Relaxed structures from a DFT study of interstitial H near the interface of SiO2 on 4H-SiC(1-100)

They can include metastable forms and reference structures, such as a clean host or a free molecule. Learned potentials proposed many of the starting structures, and made any amorphous part.

A periodic cell (C80H5O69Si112, charge +1), relaxed in r2SCAN:
266
Lattice="12.3112 0 0 0 10.0772 0 -0.1149 0.7693 25.09" pbc="T T T"
C 4.608 7.18 0.147
Si 7.627 5.158 0.18
Si 4.534 5.268 0.165
C 7.765 7.062 0.196
C 1.494 7.169 0.229
H 3.039 10.016 0.163
Si 10.753 5.132 0.34
Si 1.484 5.279 0.302
C 10.746 7.024 0.365
C 6.08 4.566 1.048
Si 6.166 7.763 1.041
Si 12.299 2.639 1.145
Si 6.1 2.682 1.123
Si 3.033 2.771 1.112
C 9.157 4.53 1.122
Si 3.059 7.75 1.118
C 6.17 9.645 1.148
Si 9.187 2.686 1.214
C 12.305 4.524 1.167
C 3.039 4.664 1.177
Si 9.217 7.748 1.188
Si 12.286 7.748 1.172
C 3.047 9.619 1.188
C 9.195 9.643 1.169
C 12.238 9.627 1.182
Si 1.502 0.183 2.027
Si 4.597 0.192 2.007
C 1.532 2.075 2.02
C 4.558 2.091 1.994
Si 7.667 0.179 2.075
Si 10.726 0.175 2.081
C 7.635 2.075 2.058
C 10.746 2.069 2.06
C 6.151 7.106 2.845
Si 3.048 5.239 2.937
Si 6.113 5.207 2.865
Si 9.182 5.201 2.906
Si 12.286 5.189 2.937
C 3.056 7.127 2.911
C 9.209 7.097 2.942
C 12.288 7.09 2.936
Si 1.517 2.695 3.799
Si 4.577 2.699 3.782
Si 7.65 2.695 3.814
Si 10.742 2.692 3.817
C 1.514 4.584 3.836
C 4.588 4.589 3.801
C 7.646 4.583 3.797
C 10.729 4.579 3.811
Si 1.516 7.735 3.812
Si 4.606 7.741 3.77
Si 7.665 7.724 3.8
Si 10.749 7.72 3.824
C 1.503 9.623 3.812
C 4.599 9.629 3.794
C 7.668 9.612 3.837
C 10.736 9.609 3.843
Si 3.052 0.171 4.681
Si 6.125 0.175 4.697
Si 9.202 0.169 4.717
Si 12.281 0.172 4.704
C 3.051 2.068 4.681
C 6.112 2.07 4.689
C 9.197 2.067 4.702
C 12.283 2.069 4.695
Si 1.506 5.214 5.606
Si 4.589 5.216 5.574
Si 7.656 5.215 5.577
Si 10.735 5.212 5.587
C 1.512 7.108 5.602
C 4.599 7.111 5.565
C 7.665 7.106 5.585
C 10.745 7.103 5.604
Si 3.053 2.693 6.441
Si 6.12 2.692 6.455
Si 9.197 2.694 6.465
Si 12.274 2.694 6.458
C 3.051 4.583 6.494
C 6.118 4.58 6.466
C 9.203 4.583 6.481
C 12.267 4.582 6.497
Si 3.06 7.727 6.469
Si 6.132 7.734 6.465
Si 9.204 7.729 6.479
Si 12.279 7.728 6.489
C 3.05 9.615 6.468
C 6.129 9.621 6.477
C 9.207 9.617 6.494
C 12.279 9.617 6.487
C 1.51 2.062 7.314
C 4.581 2.067 7.333
Si 4.586 10.247 7.348
C 7.662 2.068 7.352
C 10.737 2.073 7.363
Si 1.512 10.241 7.35
Si 10.743 10.247 7.374
Si 7.668 10.251 7.363
Si 6.118 5.214 8.23
C 6.14 7.107 8.244
Si 3.055 5.212 8.278
Si 9.2 5.219 8.259
Si 12.258 5.213 8.276
C 3.063 7.101 8.266
C 9.205 7.107 8.266
C 12.271 7.103 8.284
Si 1.525 2.691 9.049
Si 4.585 2.695 9.086
Si 7.654 2.698 9.115
Si 10.707 2.712 9.123
C 7.652 4.584 9.102
Si 1.517 7.72 9.14
Si 4.619 7.723 9.14
Si 7.671 7.739 9.148
C 1.509 9.602 9.139
C 4.589 9.609 9.124
C 7.677 9.624 9.145
C 1.479 4.573 9.166
C 4.602 4.583 9.176
C 10.729 4.596 9.227
Si 10.725 7.727 9.173
C 10.746 9.611 9.16
C -0.026 2.014 9.875
C 3.027 2.042 9.941
C 6.104 2.059 9.959
C 9.199 2.068 10.023
Si -0.024 10.211 10.038
Si 3.052 10.216 10.009
Si 6.124 10.252 9.993
Si 9.215 10.258 10.041
Si 7.64 5.231 10.845
H 0.132 2.501 10.855
Si 1.489 5.229 10.939
C 1.512 7.12 10.936
C 4.658 7.111 10.936
C 7.679 7.129 10.94
Si 4.645 5.216 10.984
Si 10.702 5.254 11.04
C 10.718 7.145 11.005
Si 3.019 2.707 11.645
Si 6.065 2.672 11.704
Si 9.195 2.687 11.785
C 3.027 4.587 11.769
C 9.114 4.559 11.787
Si 3.108 7.7 11.783
Si -0.025 7.788 11.801
Si 6.172 7.795 11.84
C 3.062 9.578 11.803
C 6.133 9.669 11.766
C 9.223 9.694 11.84
C 6.204 4.544 11.86
Si 9.171 7.811 11.882
C -0.02 9.665 11.864
C 12.252 4.694 12.031
Si -0.041 2.928 12.531
C 4.514 2.089 12.594
C 7.601 2.108 12.627
Si 1.562 10.212 12.721
Si 4.591 10.272 12.661
Si 7.643 10.32 12.674
C 1.622 2.06 12.804
C 10.676 2.085 12.841
Si 10.756 10.264 12.808
O 8.696 4.931 13.158
O 3.278 6.934 13.241
O -0.036 7.2 13.339
Si 7.146 4.44 13.53
Si 3.008 5.344 13.474
O 6.386 7.491 13.469
O 8.974 7.556 13.512
Si 0.098 5.629 13.7
H 10.384 2.369 13.868
O 7.31 2.823 13.88
O 2.214 2.456 14.081
H 4.618 9.822 14.068
Si 3.856 2.775 14.166
O 1.575 5.254 14.223
O 1.703 9.66 14.229
O 7.615 9.718 14.19
O 4.029 4.412 14.331
Si 7.658 8.088 14.349
O 10.844 9.765 14.36
O 6.617 5.1 14.864
O 11.396 5.191 14.866
O 4.37 2.104 15.51
Si 1.776 8.979 15.695
O 2.813 7.725 15.759
O 7.662 7.817 15.939
Si 11.199 9.396 15.912
O 0.249 8.506 16.01
O 11.064 3.142 16.442
Si 11.384 4.731 16.431
Si 6.152 5.166 16.411
O 5.119 6.415 16.483
O 9.961 8.682 16.629
O 11.527 0.654 16.737
O 2.315 10.107 16.737
Si 4.013 7.519 16.854
Si 4.271 2.838 16.957
O 2.997 3.828 17.066
O 5.537 3.813 17.054
O 0.525 4.947 17.141
O 4.645 9.021 17.105
O 7.524 5.266 17.198
O 10.21 5.498 17.199
Si 8.503 8.36 17.261
Si 11.717 2.051 17.456
O 0.958 2.426 17.706
Si 3.61 10.144 17.733
Si 1.588 3.916 17.837
O 4.206 1.561 17.953
O 7.767 9.648 17.963
Si 8.833 5.549 18.054
O 3.266 7.09 18.228
O 8.66 7.156 18.371
O 11.036 2.138 18.908
O 8.885 4.37 19.177
O 3.183 9.584 19.192
O 1.871 4.317 19.37
Si 8.022 10.203 19.506
Si 3.341 8.006 19.569
O 9.597 9.784 19.606
O 7.895 1.783 19.791
O 4.827 7.774 20.146
Si 8.566 3.239 20.334
O 11.698 8.142 20.332
Si 11.295 2.15 20.514
O 2.092 7.597 20.477
O 7.024 9.308 20.477
Si 10.681 9.363 20.729
Si 1.231 4.324 20.857
O 0.224 3.065 20.977
O 0.403 5.716 21.033
O 11.551 10.706 21.021
O 9.924 2.78 21.094
Si 0.612 7.326 21.061
Si 6.122 8.057 21.069
O 6.943 6.661 21.228
O 7.789 4.16 21.455
O 2.451 4.128 21.936
O 9.684 8.97 21.933
Si 7.805 5.637 22.161
O 9.246 6.417 22.347
O 5.501 8.322 22.532
O 0.611 7.875 22.569
Si 9.381 7.886 23.059
O 2.935 8.942 23.102
Si 2.751 4.492 23.482
Si 1.404 8.774 23.632
Si 4.473 8.914 23.604
O 4.1 5.405 23.747
O 7.309 5.463 23.709
O 0.769 10.289 23.673
O 4.959 10.482 23.729
O 7.644 0.888 23.846
O 10.494 0.86 23.877
O 1.462 5.404 23.896
O 8.004 8.236 23.896
H 10.696 5.479 24.022
O 10.657 8.121 24.04
Si 11.984 1.024 24.55
Si 6.169 1.106 24.54
Si 9.069 1.195 24.586
O 2.864 3.245 24.559
O 5.959 2.717 24.735
O -0.09 2.644 24.756
O 9.078 2.817 24.803

A periodic cell (C80H5O69Si112, charge -1), relaxed in r2SCAN:
266
Lattice="12.3112 0 0 0 10.0772 0 -0.1149 0.7693 25.09" pbc="T T T"
Si 7.626 5.165 0.185
Si 4.533 5.277 0.173
C 7.764 7.07 0.202
C 1.494 7.183 0.236
C 4.61 7.191 0.151
H 3.039 10.03 0.171
Si 10.753 5.143 0.35
Si 1.482 5.292 0.313
C 10.745 7.035 0.369
C 6.079 4.576 1.049
Si 6.1 2.691 1.137
Si 3.031 2.781 1.122
C 9.156 4.541 1.125
Si 3.06 7.763 1.131
Si 6.167 7.772 1.056
Si 9.188 2.696 1.225
Si 12.299 2.65 1.159
C 12.304 4.536 1.172
C 3.038 4.676 1.181
Si 9.217 7.758 1.198
Si 12.284 7.76 1.184
C 3.047 9.631 1.195
C 12.238 9.638 1.191
C 6.172 9.655 1.157
C 9.195 9.653 1.176
Si 1.503 0.194 2.043
Si 4.597 0.203 2.023
C 1.532 2.087 2.028
C 4.555 2.102 2.001
Si 7.668 0.189 2.092
Si 10.726 0.186 2.097
C 7.637 2.086 2.064
C 10.746 2.081 2.069
Si 3.048 5.25 2.949
Si 6.113 5.217 2.877
Si 9.183 5.212 2.917
C 3.057 7.138 2.916
C 6.152 7.117 2.851
C 9.21 7.109 2.945
C 12.288 7.102 2.94
Si 12.286 5.201 2.951
Si 1.516 2.705 3.818
Si 4.573 2.709 3.8
Si 7.653 2.705 3.829
Si 10.744 2.703 3.836
C 1.514 4.596 3.839
C 4.588 4.6 3.803
C 7.647 4.594 3.798
C 10.729 4.591 3.814
Si 1.516 7.747 3.828
Si 7.666 7.737 3.815
Si 10.75 7.732 3.84
Si 4.606 7.753 3.786
C 1.502 9.635 3.818
C 4.599 9.641 3.8
C 7.67 9.625 3.845
C 10.736 9.621 3.849
Si 3.052 0.183 4.701
Si 6.125 0.186 4.714
Si 9.206 0.182 4.74
Si 12.28 0.183 4.725
C 3.047 2.08 4.696
C 6.115 2.081 4.688
C 9.2 2.08 4.713
C 12.283 2.081 4.706
Si 1.506 5.225 5.62
Si 4.589 5.226 5.587
Si 7.659 5.227 5.589
Si 10.737 5.225 5.6
C 1.512 7.12 5.606
C 4.6 7.123 5.569
C 7.668 7.119 5.587
C 10.746 7.115 5.607
Si 3.041 2.7 6.477
Si 6.123 2.703 6.464
Si 9.208 2.704 6.494
Si 12.276 2.702 6.489
C 3.053 4.592 6.492
C 6.121 4.592 6.464
C 9.203 4.596 6.48
C 12.268 4.593 6.495
Si 3.06 7.742 6.488
Si 6.133 7.748 6.479
Si 9.208 7.747 6.496
Si 12.28 7.743 6.509
C 3.051 9.63 6.47
C 6.129 9.634 6.482
C 9.214 9.633 6.505
C 12.277 9.63 6.489
C 4.589 2.077 7.325
C 1.496 2.073 7.357
C 7.662 2.08 7.354
C 10.745 2.088 7.389
Si 1.506 10.248 7.374
Si 4.583 10.256 7.375
Si 7.671 10.261 7.38
Si 10.757 10.263 7.418
Si 6.121 5.23 8.239
C 6.142 7.121 8.245
Si 3.057 5.221 8.285
Si 9.207 5.236 8.267
Si 12.258 5.225 8.286
C 3.066 7.109 8.267
C 9.211 7.127 8.268
C 12.269 7.111 8.286
Si 1.484 2.702 9.135
Si 4.595 2.706 9.083
Si 7.661 2.705 9.13
C 1.49 4.592 9.148
C 7.654 4.595 9.098
Si 4.615 7.747 9.15
C 1.502 9.585 9.109
C 4.574 9.627 9.138
Si 10.741 2.718 9.182
C 4.613 4.593 9.165
C 10.719 4.608 9.206
Si 1.514 7.731 9.153
Si 7.675 7.753 9.154
Si 10.737 7.767 9.191
C 7.679 9.636 9.15
C 10.78 9.649 9.191
C 3.063 2.067 9.91
C 6.109 2.07 9.964
C 9.191 2.079 10.023
Si 6.114 10.259 9.999
Si 9.232 10.27 10.048
C -0.042 2.127 10.094
Si 2.98 10.243 10.071
Si 0.072 10.296 10.157
Si 7.648 5.232 10.848
Si 1.487 5.234 10.923
C 1.518 7.122 10.942
C 4.671 7.102 10.928
C 7.682 7.13 10.938
H 1.518 0.784 10.969
Si 4.65 5.216 10.982
Si 10.718 5.253 11.018
C 10.708 7.139 10.993
Si 3.037 2.695 11.62
Si 6.065 2.668 11.721
C 3.041 4.584 11.749
Si 9.213 2.678 11.797
C 9.122 4.555 11.776
Si 3.124 7.686 11.792
Si -0.043 7.753 11.83
Si 6.173 7.799 11.83
C 3.124 9.522 11.83
C 6.144 9.671 11.768
C 9.213 9.691 11.842
Si -0.009 2.746 11.923
C 6.209 4.544 11.862
C -0.045 4.641 11.929
Si 9.178 7.815 11.873
C 12.239 9.581 11.931
C 4.52 2.081 12.604
C 7.606 2.11 12.635
Si 1.568 10.251 12.592
C 1.623 2.063 12.677
C 10.736 2.079 12.719
Si 4.601 10.26 12.674
Si 7.649 10.322 12.672
Si 10.752 10.277 12.806
O 8.699 4.941 13.15
O 3.301 6.906 13.244
O 12.222 7.079 13.329
Si 7.157 4.442 13.522
Si 2.994 5.321 13.458
O 6.386 7.485 13.463
O 8.978 7.557 13.511
Si 0.083 5.486 13.614
H 10.667 2.477 13.741
O 7.315 2.831 13.891
O 2.119 2.561 13.978
Si 3.764 2.771 14.131
H 4.672 9.834 14.089
O 1.565 5.244 14.204
O 1.72 9.738 14.175
O 7.61 9.714 14.193
O 4.017 4.399 14.338
Si 7.658 8.085 14.332
O 10.774 9.854 14.399
O 11.38 5.055 14.8
O 6.663 5.115 14.876
O 4.209 2.073 15.498
Si 1.76 9.03 15.606
O 2.788 7.762 15.724
O 7.655 7.803 15.931
O 0.242 8.536 15.944
Si 11.184 9.408 15.899
Si 11.318 4.665 16.362
Si 6.096 5.167 16.381
O 5.068 6.422 16.442
O 11.004 3.078 16.465
O 9.969 8.646 16.622
O 2.278 10.117 16.72
O 11.497 0.594 16.849
Si 3.976 7.539 16.809
Si 4.186 2.841 16.919
O 5.468 3.797 16.974
O 2.937 3.858 17.087
O 0.425 4.92 17.146
O 10.099 5.437 17.076
O 4.617 9.035 17.095
Si 8.51 8.339 17.237
O 7.392 5.276 17.299
Si 11.687 2.024 17.484
O 0.926 2.416 17.729
Si 3.569 10.159 17.703
Si 1.518 3.922 17.834
O 4.157 1.58 17.945
Si 8.786 5.53 18.016
O 7.778 9.631 17.957
O 3.247 7.103 18.201
O 8.675 7.138 18.355
O 11.022 2.16 18.947
O 8.893 4.362 19.16
O 3.159 9.595 19.174
O 1.8 4.333 19.372
Si 3.325 8.018 19.537
Si 8.018 10.201 19.489
O 9.593 9.798 19.616
O 7.887 1.784 19.779
O 4.809 7.787 20.133
Si 8.556 3.245 20.32
O 11.695 8.162 20.343
Si 11.275 2.166 20.545
O 2.086 7.6 20.464
O 7.013 9.314 20.466
Si 10.673 9.378 20.74
Si 1.202 4.342 20.871
O 11.537 0.644 21.049
O 0.193 3.087 21.031
O 9.895 2.786 21.119
O 0.384 5.739 21.062
Si 0.612 7.346 21.066
Si 6.102 8.068 21.055
O 6.924 6.673 21.228
O 7.772 4.177 21.436
O 2.438 4.149 21.938
O 9.673 8.979 21.938
Si 7.793 5.648 22.155
O 9.234 6.429 22.338
O 5.486 8.338 22.521
O 0.619 7.903 22.571
Si 9.372 7.893 23.064
O 2.936 8.966 23.111
Si 2.743 4.51 23.488
Si 1.406 8.792 23.646
Si 4.475 8.926 23.612
O 4.095 5.42 23.748
O 7.307 5.473 23.707
O 0.77 10.307 23.683
O 4.969 10.492 23.733
O 7.647 0.899 23.855
O 10.495 0.87 23.887
O 1.457 5.424 23.901
O 7.996 8.242 23.897
H 10.695 5.497 24.028
O 10.65 8.125 24.04
Si 11.984 1.038 24.566
Si 6.173 1.116 24.555
Si 9.071 1.205 24.601
O 2.859 3.261 24.561
O 5.96 2.726 24.743
O -0.092 2.657 24.764
O 9.081 2.828 24.81

A periodic cell (C80H5O69Si112, net moment 1 μB), relaxed in r2SCAN:
266
Lattice="12.3112 0 0 0 10.0772 0 -0.1149 0.7693 25.09" pbc="T T T"
C 4.604 7.177 0.147
Si 7.624 5.156 0.182
Si 4.529 5.264 0.166
C 7.762 7.059 0.196
C 1.489 7.164 0.227
H 3.034 10.012 0.162
Si 10.748 5.128 0.342
Si 1.479 5.274 0.303
C 10.743 7.02 0.366
C 6.075 4.563 1.045
Si 6.162 7.759 1.044
Si 12.295 2.633 1.145
Si 6.095 2.678 1.124
Si 3.028 2.766 1.113
C 9.152 4.526 1.121
Si 3.054 7.746 1.12
C 6.165 9.641 1.147
Si 9.182 2.682 1.215
C 12.3 4.519 1.165
C 3.034 4.66 1.175
Si 9.214 7.744 1.19
Si 12.282 7.743 1.175
C 3.042 9.614 1.187
C 9.19 9.639 1.168
C 12.233 9.621 1.181
Si 1.498 0.178 2.029
Si 4.592 0.188 2.01
C 1.528 2.071 2.018
C 4.552 2.087 1.993
Si 7.662 0.175 2.078
Si 10.722 0.17 2.083
C 7.629 2.071 2.055
C 10.742 2.065 2.058
C 6.147 7.101 2.843
Si 3.043 5.234 2.939
Si 6.108 5.202 2.868
Si 9.178 5.196 2.909
Si 12.281 5.184 2.94
C 3.051 7.122 2.909
C 9.205 7.093 2.94
C 12.285 7.085 2.935
Si 1.512 2.689 3.802
Si 4.57 2.694 3.785
Si 7.644 2.69 3.816
Si 10.738 2.686 3.82
C 1.509 4.579 3.834
C 4.582 4.585 3.799
C 7.64 4.578 3.795
C 10.725 4.574 3.808
Si 1.511 7.73 3.816
Si 4.601 7.736 3.773
Si 7.66 7.719 3.803
Si 10.745 7.715 3.828
C 1.498 9.618 3.809
C 4.593 9.624 3.792
C 7.662 9.607 3.834
C 10.732 9.604 3.841
Si 3.046 0.167 4.685
Si 6.119 0.17 4.699
Si 9.197 0.164 4.719
Si 12.277 0.167 4.708
C 3.045 2.063 4.682
C 6.106 2.065 4.686
C 9.191 2.062 4.695
C 12.279 2.064 4.693
Si 1.5 5.208 5.61
Si 4.582 5.211 5.578
Si 7.652 5.209 5.581
Si 10.732 5.206 5.59
C 1.507 7.103 5.6
C 4.594 7.106 5.562
C 7.66 7.101 5.582
C 10.741 7.098 5.602
Si 3.042 2.688 6.451
Si 6.113 2.687 6.459
Si 9.194 2.688 6.464
Si 12.271 2.687 6.465
C 3.045 4.579 6.493
C 6.112 4.575 6.463
C 9.198 4.577 6.476
C 12.263 4.577 6.494
Si 3.055 7.722 6.474
Si 6.126 7.728 6.467
Si 9.2 7.723 6.482
Si 12.275 7.723 6.495
C 3.045 9.611 6.465
C 6.122 9.616 6.473
C 9.202 9.611 6.489
C 12.275 9.612 6.484
C 1.504 2.06 7.324
C 4.573 2.062 7.333
C 7.657 2.063 7.343
C 10.729 2.067 7.351
Si 1.506 10.24 7.358
Si 4.579 10.243 7.35
Si 7.663 10.245 7.362
Si 10.739 10.243 7.375
Si 6.112 5.207 8.234
C 6.135 7.101 8.241
Si 3.044 5.205 8.287
Si 9.202 5.21 8.262
Si 12.255 5.205 8.284
C 3.059 7.096 8.262
C 9.202 7.099 8.262
C 12.269 7.096 8.282
Si 1.497 2.683 9.081
Si 4.572 2.689 9.095
Si 7.656 2.691 9.113
Si 10.72 2.698 9.124
C 7.648 4.578 9.095
Si 1.513 7.717 9.145
Si 4.613 7.718 9.142
Si 7.668 7.732 9.147
C 1.504 9.597 9.136
C 4.583 9.604 9.12
C 7.672 9.617 9.137
C 1.475 4.57 9.168
C 4.596 4.578 9.174
C 10.724 4.586 9.219
Si 10.724 7.72 9.178
C 10.742 9.602 9.152
C -0.037 2.018 9.896
C 6.102 2.053 9.946
C 3.019 2.04 9.953
C 9.197 2.061 10.009
Si -0.031 10.229 10.033
Si 3.044 10.216 10.013
Si 6.12 10.247 9.988
Si 9.214 10.253 10.034
Si 7.644 5.223 10.841
H -0.01 2.43 10.908
C 1.513 7.116 10.931
C 4.656 7.105 10.932
C 7.677 7.12 10.934
Si 1.457 5.215 10.956
Si 4.634 5.208 10.988
Si 10.726 5.238 11.049
C 10.72 7.139 11.002
Si 2.996 2.7 11.671
Si 6.069 2.667 11.691
Si 9.218 2.674 11.781
C 6.204 4.538 11.849
C 9.119 4.549 11.774
C 3.018 4.584 11.77
Si 3.102 7.696 11.782
Si -0.021 7.791 11.803
Si 6.17 7.789 11.834
C 3.06 9.575 11.801
C 6.131 9.662 11.758
C 9.219 9.68 11.826
Si 9.175 7.803 11.871
C -0.022 9.665 11.851
C 12.247 4.705 12.041
C 4.531 2.089 12.58
C 7.605 2.104 12.604
Si 1.553 10.225 12.715
Si 4.588 10.275 12.65
Si 7.647 10.318 12.654
C 1.631 2.051 12.84
Si 10.758 10.27 12.79
C 10.645 2.065 12.86
Si -0.035 3.005 12.915
O 8.697 4.926 13.149
O 3.289 6.929 13.238
O -0.006 7.224 13.342
Si 7.15 4.427 13.513
Si 3.002 5.338 13.474
O 6.386 7.492 13.466
O 8.973 7.55 13.504
Si 0.096 5.636 13.696
H 10.232 2.254 13.867
O 7.316 2.813 13.865
O 2.302 2.35 14.133
H 4.618 9.824 14.058
Si 3.903 2.761 14.166
O 1.581 5.274 14.239
O 1.693 9.627 14.211
O 7.618 9.724 14.175
O 4.031 4.407 14.325
Si 7.663 8.095 14.333
O 10.841 9.726 14.339
O 6.601 5.082 14.845
O 11.393 5.357 14.926
O 4.492 2.139 15.512
Si 1.784 8.988 15.684
O 2.825 7.733 15.767
O 7.674 7.839 15.929
Si 11.202 9.417 15.895
O 0.26 8.543 16.049
Si 11.42 4.807 16.447
Si 6.186 5.175 16.4
O 11.066 3.223 16.455
O 5.156 6.43 16.489
O 11.505 0.713 16.672
O 9.972 8.714 16.651
O 2.349 10.128 16.709
Si 4.035 7.524 16.845
Si 4.327 2.853 16.956
O 3.031 3.817 17.059
O 5.573 3.852 17.11
O 0.575 4.979 17.148
O 7.598 5.272 17.123
O 4.67 9.024 17.101
O 10.279 5.556 17.294
Si 8.505 8.381 17.252
Si 11.715 2.093 17.419
O 0.96 2.443 17.688
Si 3.636 10.157 17.71
Si 1.619 3.92 17.819
O 4.244 1.567 17.945
O 7.763 9.667 17.962
Si 8.853 5.576 18.051
O 3.293 7.093 18.225
O 8.631 7.178 18.371
O 11.04 2.135 18.882
O 8.854 4.392 19.176
O 3.196 9.598 19.169
O 1.908 4.305 19.361
Si 8.018 10.213 19.503
Si 3.349 8.023 19.553
O 9.591 9.794 19.611
O 7.889 1.793 19.792
O 4.827 7.791 20.154
Si 8.562 3.252 20.325
O 11.7 8.152 20.33
Si 11.297 2.159 20.484
O 2.094 7.624 20.46
O 7.025 9.319 20.482
Si 10.682 9.373 20.726
Si 1.246 4.324 20.835
O 0.227 3.075 20.951
O 0.423 5.723 21.006
Si 0.62 7.334 21.046
O 11.549 10.72 21.011
O 9.931 2.797 21.068
Si 6.124 8.066 21.072
O 6.943 6.668 21.229
O 7.79 4.162 21.462
O 2.45 4.126 21.934
O 9.693 8.972 21.934
Si 7.805 5.641 22.16
O 9.247 6.42 22.343
O 5.505 8.325 22.539
O 0.617 7.867 22.561
Si 9.386 7.887 23.059
O 2.933 8.94 23.102
Si 2.745 4.49 23.481
Si 1.401 8.767 23.631
Si 4.47 8.912 23.608
O 4.094 5.404 23.745
O 7.308 5.467 23.707
O 0.761 10.281 23.669
O 4.954 10.481 23.729
O 7.639 0.884 23.846
O 10.488 0.856 23.877
O 1.456 5.401 23.894
O 8.008 8.235 23.896
H 10.689 5.478 24.023
O 10.661 8.116 24.04
Si 6.164 1.103 24.542
Si 11.979 1.018 24.55
Si 9.064 1.19 24.588
O 2.86 3.243 24.556
O 5.954 2.714 24.733
O -0.094 2.637 24.753
O 9.073 2.813 24.802
